Relaxed structures from a DFT study of interstitial Zn at the As core of the 30° Shockley partial in GaAs (F-43m)

They can include metastable forms and reference structures, such as a clean host or a free molecule. Learned potentials proposed many of the starting structures, and made any amorphous part.

The defect in the dipole's cell (As288Ga288Zn), relaxed in r2SCAN:
577
Lattice="21.4436 -19.6645 0.9696 20.3312 19.6645 -0.8532 0 0 16.0337" pbc="T T T"
As 12.496 9.412 -0.358
Ga 28.727 10.244 -0.285
As 17.197 6.137 -0.181
As 24.155 6.13 -0.15
Ga 26.461 6.947 -0.204
As 19.493 9.402 -0.161
As 26.43 9.401 -0.207
Ga 14.831 10.221 -0.231
Ga 21.81 10.216 -0.155
As 14.855 12.681 -0.203
As 21.917 2.858 -0.07
Ga 17.262 3.684 -0.115
Ga 24.222 3.678 -0.096
Ga 19.518 6.947 -0.149
As 21.814 12.673 -0.12
Ga 17.187 13.492 -0.129
Ga 24.127 13.491 -0.148
As 24.161 15.95 -0.073
Ga 22.032 0.406 0.047
As 17.249 15.947 -0.043
Ga 19.579 16.781 -0.015
As 12.844 -0.423 0.135
Ga 15.135 0.418 0.059
Ga 26.862 -2.853 0.239
Ga 12.954 -2.884 0.281
Zn 9.452 -0.599 0.263
As 29.295 -6.933 0.403
As 31.642 -3.582 0.397
Ga 10.7 -6.199 0.463
Ga 31.623 -6.064 0.497
As 10.677 -3.752 0.465
As 8.387 -6.981 0.6
Ga 6.136 -2.888 0.729
Ga 33.998 -2.804 0.864
As 6.271 -0.409 0.878
Ga 3.98 0.434 0.947
As 41.208 -0.421 1.109
Ga 38.922 0.417 1.167
As 4.225 2.886 1.203
As 34.158 -0.362 1.283
Ga 6.576 3.696 1.27
As 6.638 6.152 1.369
Ga 34.487 3.75 1.508
As 34.527 6.192 1.537
Ga 8.984 6.933 1.557
Ga 11.329 10.259 1.62
As 11.419 2.82 1.702
As 32.188 3 1.676
As 13.689 6.135 1.727
Ga 29.909 7.006 1.673
As 29.891 9.447 1.694
Ga 13.746 3.679 1.806
As 27.623 6.142 1.791
Ga 16.02 6.951 1.808
As 16.002 9.407 1.787
As 22.962 9.394 1.845
Ga 18.328 10.219 1.84
Ga 25.271 10.206 1.808
As 25.261 12.657 1.843
As 18.435 2.862 1.911
As 25.384 2.861 1.911
Ga 20.748 3.676 1.921
Ga 27.681 3.685 1.851
As 20.682 6.128 1.863
Ga 22.994 6.941 1.855
As 18.343 12.676 1.877
Ga 20.663 13.495 1.895
As 23.223 -0.415 2.048
As 30.041 -0.405 1.955
Ga 25.523 0.408 2.01
As 20.716 15.951 1.978
Ga 23.034 16.786 1.96
As 16.266 -0.409 2.096
Ga 18.568 0.412 2.057
As 18.726 -16.784 2.212
Ga 21.038 -15.952 2.18
As 21.046 -3.681 2.19
Ga 16.4 -2.861 2.211
Ga 23.358 -2.866 2.193
Ga 11.765 0.427 2.186
As 21.105 -13.497 2.254
Ga 16.497 -12.664 2.313
Ga 23.423 -12.677 2.265
As 16.503 -10.214 2.335
As 23.449 -10.221 2.292
Ga 18.812 -9.4 2.292
Ga 25.774 -9.409 2.335
As 25.768 -6.953 2.308
As 18.791 -6.948 2.273
Ga 14.152 -6.144 2.345
Ga 21.103 -6.133 2.258
As 14.102 -3.69 2.292
As 28.053 -3.675 2.286
Ga 30.372 -2.817 2.322
Ga 28.094 -6.131 2.38
Ga 32.166 0.66 2.378
As 30.451 -10.255 2.485
Ga 11.87 -9.415 2.452
As 11.849 -6.964 2.47
As 32.793 -6.93 2.538
Ga 9.545 -3.024 2.548
Ga 7.231 -6.199 2.631
As 9.575 -0.585 2.579
As 7.236 -3.756 2.703
Ga 35.135 -6.145 2.76
As 35.188 -3.688 2.846
Ga 37.544 -2.886 2.94
Ga 7.402 0.463 2.938
As 2.86 -0.412 2.958
Ga 0.564 0.424 3.024
As 37.782 -0.433 3.151
Ga 35.501 0.369 3.248
As 7.765 2.876 3.29
As 35.615 2.857 3.461
Ga 10.156 3.599 3.626
As 10.159 6.082 3.602
Ga 33.377 7 3.555
Ga 31.083 3.853 3.69
As 31.05 6.269 3.68
Ga 12.491 6.937 3.705
As 12.494 9.411 3.653
Ga 28.737 10.224 3.724
As 28.842 2.866 3.842
As 17.194 6.132 3.829
Ga 26.466 6.951 3.802
As 19.491 9.399 3.847
As 26.432 9.402 3.801
Ga 14.827 10.225 3.779
As 14.847 12.688 3.808
As 14.938 2.854 3.851
As 21.92 2.858 3.934
Ga 17.26 3.68 3.897
Ga 24.222 3.675 3.91
As 24.16 6.129 3.856
Ga 19.516 6.945 3.861
Ga 21.808 10.214 3.854
As 21.813 12.67 3.889
Ga 17.18 13.494 3.884
Ga 24.125 13.489 3.865
As 24.164 15.948 3.942
Ga 22.061 0.407 4.039
Ga 28.914 0.385 3.98
As 17.234 15.95 3.976
Ga 19.563 16.782 3.996
As 19.765 -0.412 4.056
As 26.63 -0.418 4.056
Ga 15.125 0.411 4.112
As 22.183 -16.778 4.175
Ga 17.575 -15.96 4.233
Ga 24.511 -15.949 4.187
As 17.576 -3.684 4.21
As 24.534 -3.688 4.22
Ga 19.879 -2.863 4.182
As 12.831 -0.433 4.237
As 17.639 -13.502 4.299
As 24.584 -13.493 4.27
Ga 19.948 -12.679 4.266
Ga 26.915 -12.68 4.335
As 19.967 -10.223 4.292
Ga 15.348 -9.406 4.347
Ga 22.282 -9.406 4.292
As 15.326 -6.957 4.332
As 22.268 -6.952 4.271
Ga 17.631 -6.136 4.276
Ga 24.588 -6.141 4.296
Ga 12.958 -2.889 4.31
Ga 26.851 -2.862 4.254
As 13.045 -10.226 4.425
As 26.95 -10.219 4.354
As 29.298 -6.93 4.411
As 31.657 -3.58 4.401
Ga 29.285 -9.403 4.462
Ga 10.697 -6.189 4.514
Ga 31.628 -6.062 4.502
As 8.391 -6.995 4.614
As 10.681 -3.739 4.56
Ga 6.144 -2.897 4.75
Ga 34.036 -2.842 4.856
As 6.301 -0.43 4.921
Ga 32.25 0.655 4.86
Ga 4.014 0.432 4.984
As 41.16 -0.417 5.122
Ga 38.867 0.419 5.199
As 4.229 2.887 5.218
As 34.37 -0.428 5.276
Ga 6.576 3.704 5.289
As 6.637 6.159 5.381
Ga 34.508 3.755 5.482
As 34.534 6.195 5.536
As 32.225 2.979 5.639
Ga 8.982 6.939 5.566
Ga 11.327 10.262 5.628
As 11.384 2.783 5.715
As 13.677 6.115 5.737
Ga 29.904 7.006 5.713
As 29.892 9.442 5.718
Ga 13.725 3.65 5.815
Ga 27.672 3.686 5.829
As 27.618 6.141 5.8
Ga 16.01 6.939 5.816
As 15.997 9.398 5.793
Ga 18.324 10.211 5.848
Ga 25.271 10.201 5.817
As 18.448 2.862 5.917
As 25.377 2.859 5.92
Ga 20.756 3.678 5.929
As 20.686 6.129 5.87
Ga 22.997 6.94 5.86
As 22.962 9.392 5.853
As 18.339 12.667 5.882
As 25.258 12.651 5.854
Ga 20.658 13.489 5.901
As 30.24 -0.347 5.95
Ga 25.487 0.406 6.045
As 20.706 15.945 5.981
Ga 23.018 16.784 5.964
As 16.347 -0.421 6.08
As 23.199 -0.419 6.07
Ga 18.626 0.414 6.051
As 18.713 -16.782 6.223
Ga 21.028 -15.951 6.191
As 21.044 -3.683 6.2
Ga 16.429 -2.874 6.215
Ga 23.354 -2.868 6.203
As 21.1 -13.495 6.263
Ga 16.503 -12.663 6.317
Ga 23.42 -12.672 6.274
As 16.505 -10.215 6.342
As 23.449 -10.216 6.3
Ga 18.813 -9.401 6.3
Ga 25.776 -9.402 6.347
As 18.791 -6.949 6.282
As 25.775 -6.943 6.317
Ga 14.174 -6.167 6.348
Ga 21.102 -6.135 6.267
As 14.14 -3.715 6.289
As 28.075 -3.655 6.291
Ga 30.4 -2.78 6.321
Ga 11.632 0.379 6.265
Ga 11.887 -9.466 6.45
Ga 28.104 -6.116 6.386
As 30.449 -10.251 6.494
As 11.887 -7.034 6.455
As 32.789 -6.928 6.548
Ga 7.23 -6.211 6.64
Ga 9.529 -3.015 6.635
As 7.226 -3.77 6.728
Ga 35.128 -6.143 6.778
As 35.171 -3.684 6.88
As 2.822 -0.413 6.947
Ga 37.521 -2.873 6.958
Ga 0.545 0.429 7.01
Ga 7.341 0.439 6.99
As 37.696 -0.412 7.196
As 9.515 -0.617 7.263
Ga 35.403 0.45 7.332
As 7.753 2.86 7.301
As 35.594 2.908 7.482
Ga 10.148 3.606 7.634
As 10.154 6.086 7.608
Ga 33.378 6.976 7.567
Ga 31.084 3.729 7.677
As 31.071 6.18 7.679
Ga 12.489 6.937 7.71
As 12.493 9.41 7.659
Ga 28.726 10.226 7.734
As 28.812 2.887 7.842
As 17.199 6.137 7.835
Ga 26.46 6.94 7.813
As 26.429 9.392 7.81
Ga 14.828 10.219 7.786
As 14.851 12.679 7.813
Ga 28.998 0.443 7.915
As 14.954 2.855 7.851
As 21.922 2.857 7.946
Ga 17.268 3.686 7.899
Ga 24.224 3.676 7.92
As 24.155 6.128 7.866
Ga 19.519 6.946 7.867
As 19.49 9.399 7.855
Ga 21.806 10.212 7.862
As 21.805 12.666 7.898
Ga 17.182 13.49 7.887
Ga 24.115 13.482 7.871
As 24.135 15.937 7.948
As 26.698 -0.406 8.035
As 17.239 15.945 7.973
Ga 19.564 16.781 8.001
As 12.978 -0.46 8.147
As 19.759 -0.413 8.081
Ga 15.225 0.417 8.067
Ga 22.05 0.405 8.063
As 22.179 -16.776 8.182
Ga 17.572 -15.952 8.248
Ga 24.507 -15.943 8.194
As 17.583 -3.69 8.226
As 24.541 -3.68 8.227
Ga 19.883 -2.865 8.195
As 17.635 -13.495 8.311
As 24.58 -13.489 8.277
Ga 19.945 -12.675 8.276
Ga 26.914 -12.682 8.348
As 19.967 -10.219 8.302
Ga 22.283 -9.402 8.301
As 15.33 -6.968 8.348
As 22.271 -6.948 8.28
Ga 17.633 -6.142 8.289
Ga 24.592 -6.134 8.304
Ga 12.996 -2.922 8.3
Ga 26.86 -2.854 8.255
As 13.044 -10.247 8.444
As 26.948 -10.22 8.365
Ga 15.346 -9.418 8.359
As 29.293 -6.93 8.421
As 31.642 -3.58 8.413
Ga 29.282 -9.403 8.471
Ga 10.735 -6.313 8.485
Ga 31.622 -6.061 8.514
As 10.765 -3.903 8.495
As 8.395 -7.004 8.618
Ga 6.1 -2.897 8.751
Ga 33.998 -2.802 8.88
As 6.128 -0.424 8.91
Ga 3.888 0.452 8.994
As 41.178 -0.42 9.118
Ga 38.901 0.42 9.179
As 4.213 2.893 9.229
As 34.161 -0.36 9.299
Ga 6.579 3.687 9.299
As 6.635 6.147 9.394
Ga 34.487 3.749 9.528
As 34.527 6.19 9.561
Ga 8.98 6.936 9.575
Ga 11.328 10.26 9.636
As 11.433 2.811 9.698
As 32.188 2.999 9.695
As 13.692 6.134 9.739
Ga 29.909 6.995 9.69
As 29.895 9.433 9.712
As 9.584 -0.626 9.807
Ga 13.751 3.678 9.814
As 27.623 6.137 9.809
Ga 16.021 6.951 9.824
As 16.001 9.406 9.803
Ga 25.274 10.207 9.822
As 18.444 2.863 9.926
As 25.384 2.859 9.93
Ga 20.754 3.678 9.936
Ga 27.68 3.681 9.869
As 20.685 6.13 9.879
Ga 22.997 6.942 9.871
As 22.964 9.395 9.861
Ga 18.326 10.217 9.857
As 18.336 12.673 9.893
As 25.266 12.658 9.855
Ga 20.654 13.49 9.911
As 30.041 -0.404 9.974
Ga 25.523 0.407 10.031
As 20.695 15.945 9.995
Ga 23.006 16.78 9.973
As 16.327 -0.417 10.103
As 23.224 -0.415 10.073
Ga 11.778 0.396 10.076
Ga 18.61 0.415 10.075
As 18.717 -16.782 10.229
Ga 21.027 -15.947 10.197
As 21.048 -3.681 10.213
Ga 16.43 -2.87 10.225
Ga 23.36 -2.866 10.213
As 21.099 -13.493 10.272
Ga 16.497 -12.666 10.333
Ga 23.418 -12.672 10.283
As 23.446 -10.218 10.309
Ga 18.812 -9.402 10.312
As 18.793 -6.949 10.296
As 25.766 -6.949 10.327
Ga 21.104 -6.133 10.278
As 14.144 -3.716 10.305
As 28.051 -3.674 10.304
Ga 30.372 -2.817 10.34
As 16.504 -10.216 10.357
Ga 25.771 -9.405 10.355
Ga 14.173 -6.168 10.36
Ga 28.092 -6.129 10.398
Ga 9.568 -3.022 10.426
Ga 32.168 0.659 10.397
As 30.448 -10.253 10.503
Ga 11.889 -9.47 10.472
As 11.889 -7.039 10.484
As 32.791 -6.929 10.554
Ga 7.238 -6.193 10.638
As 7.253 -3.747 10.701
Ga 35.133 -6.145 10.776
Ga 7.478 0.406 10.803
As 35.186 -3.688 10.863
Ga 37.54 -2.886 10.959
As 2.769 -0.418 10.972
Ga 0.5 0.431 11.043
As 37.78 -0.433 11.173
Ga 35.499 0.368 11.269
As 7.802 2.824 11.289
As 35.612 2.857 11.483
Ga 10.18 3.596 11.624
As 10.166 6.079 11.609
Ga 33.379 6.997 11.586
Ga 31.084 3.853 11.71
As 31.05 6.268 11.7
Ga 12.496 6.94 11.715
As 12.495 9.413 11.667
Ga 28.736 10.224 11.736
As 17.198 6.136 11.843
Ga 26.465 6.951 11.819
As 26.433 9.402 11.816
Ga 14.829 10.227 11.795
As 14.846 12.689 11.825
As 14.946 2.861 11.858
As 28.842 2.866 11.861
Ga 17.265 3.683 11.908
Ga 24.221 3.675 11.928
As 24.16 6.129 11.873
Ga 19.518 6.946 11.876
As 19.492 9.4 11.863
Ga 21.809 10.214 11.869
As 21.812 12.67 11.903
Ga 17.179 13.494 11.902
Ga 24.124 13.488 11.873
As 24.159 15.945 11.944
Ga 28.915 0.385 11.999
As 21.919 2.859 11.953
As 17.231 15.949 11.995
Ga 19.558 16.782 12.017
As 12.855 -0.44 12.132
As 19.763 -0.41 12.091
As 26.63 -0.417 12.078
Ga 15.137 0.416 12.068
Ga 22.059 0.408 12.066
As 22.17 -16.775 12.192
Ga 24.499 -15.94 12.204
As 17.579 -3.683 12.24
As 24.533 -3.686 12.241
Ga 19.881 -2.862 12.206
Ga 17.571 -15.959 12.253
As 17.637 -13.501 12.32
As 24.577 -13.487 12.288
Ga 19.946 -12.678 12.286
As 19.965 -10.222 12.313
Ga 22.28 -9.404 12.311
As 22.267 -6.951 12.292
Ga 17.632 -6.135 12.3
Ga 24.587 -6.138 12.316
Ga 12.975 -2.895 12.292
Ga 26.85 -2.861 12.273
Ga 26.912 -12.68 12.354
As 26.949 -10.219 12.372
Ga 15.348 -9.406 12.372
As 15.328 -6.957 12.363
As 29.297 -6.93 12.428
As 10.704 -3.769 12.447
As 31.657 -3.58 12.419
As 13.047 -10.23 12.467
Ga 29.284 -9.404 12.48
Ga 10.708 -6.214 12.47
Ga 31.628 -6.063 12.52
As 8.394 -6.995 12.619
Ga 6.134 -2.894 12.74
As 6.249 -0.417 12.813
Ga 34.036 -2.842 12.875
Ga 3.971 0.436 12.939
Ga 32.252 0.654 12.88
As 41.147 -0.418 13.158
Ga 38.859 0.418 13.228
As 4.229 2.884 13.222
As 34.372 -0.429 13.298
Ga 6.589 3.678 13.276
As 6.643 6.14 13.387
Ga 34.508 3.756 13.506
As 34.535 6.196 13.565
Ga 8.987 6.929 13.576
Ga 11.328 10.259 13.644
As 11.425 2.82 13.712
As 32.226 2.979 13.658
As 13.691 6.135 13.749
Ga 29.904 7.014 13.73
As 29.89 9.452 13.735
Ga 13.748 3.679 13.826
Ga 27.672 3.689 13.847
As 27.619 6.146 13.818
Ga 16.02 6.951 13.831
As 16.003 9.407 13.809
Ga 25.273 10.206 13.832
As 9.464 -0.579 13.948
As 18.44 2.864 13.935
As 25.377 2.861 13.938
Ga 20.752 3.676 13.946
As 20.684 6.129 13.888
Ga 22.997 6.941 13.877
As 22.963 9.395 13.869
Ga 18.33 10.217 13.864
As 18.345 12.672 13.899
As 25.261 12.658 13.863
Ga 20.665 13.493 13.917
As 30.242 -0.347 13.968
As 20.717 15.948 13.997
Ga 23.033 16.784 13.974
As 16.286 -0.41 14.097
As 23.196 -0.417 14.094
Ga 11.701 0.405 14.114
Ga 18.584 0.414 14.073
Ga 25.485 0.408 14.066
As 18.71 -16.783 14.242
Ga 21.025 -15.95 14.21
As 21.042 -3.681 14.224
Ga 16.409 -2.862 14.232
Ga 23.353 -2.867 14.224
As 21.099 -13.495 14.283
Ga 16.502 -12.661 14.339
Ga 23.418 -12.671 14.293
As 23.45 -10.216 14.318
Ga 18.812 -9.399 14.322
As 18.789 -6.947 14.307
As 25.776 -6.943 14.334
Ga 21.1 -6.133 14.289
As 14.113 -3.693 14.31
As 28.076 -3.656 14.308
Ga 30.401 -2.78 14.339
As 16.504 -10.212 14.367
Ga 25.776 -9.401 14.363
Ga 14.159 -6.147 14.367
Ga 28.105 -6.117 14.404
As 30.451 -10.258 14.51
Ga 11.875 -9.426 14.476
As 11.86 -6.981 14.476
Ga 9.533 -3.002 14.46
As 32.789 -6.93 14.565
Ga 7.232 -6.199 14.645
As 7.234 -3.754 14.715
Ga 35.129 -6.144 14.797
Ga 7.34 0.472 14.846
As 35.172 -3.685 14.899
Ga 37.523 -2.874 14.979
As 2.856 -0.414 14.952
Ga 0.57 0.425 15.031
As 37.698 -0.415 15.225
As 7.774 2.863 15.305
Ga 35.405 0.447 15.356
As 35.597 2.905 15.501
Ga 10.172 3.6 15.638
As 10.161 6.082 15.623
Ga 33.372 6.997 15.587
Ga 31.084 3.734 15.694
As 31.069 6.187 15.697
Ga 12.495 6.939 15.726
Ga 28.999 0.445 15.931
As 14.943 2.863 15.871
As 28.813 2.89 15.858
As 19.732 -0.411 16.099
As 26.701 -0.405 16.052
As 22.187 -16.778 16.194
Ga 24.514 -15.947 16.204
As 17.562 -3.679 16.246
As 24.543 -3.68 16.245
Ga 19.868 -2.862 16.213
Ga 17.575 -15.954 16.268
As 17.637 -13.497 16.33
As 24.585 -13.493 16.292
Ga 19.947 -12.677 16.296
As 19.969 -10.221 16.32
Ga 22.284 -9.403 16.319
As 22.273 -6.948 16.298
Ga 17.621 -6.133 16.307
Ga 24.593 -6.134 16.321
Ga 26.919 -12.687 16.354
As 26.951 -10.224 16.377
Ga 15.339 -9.404 16.378
As 15.314 -6.952 16.368
As 13.032 -10.218 16.467
Ga 29.284 -9.407 16.486
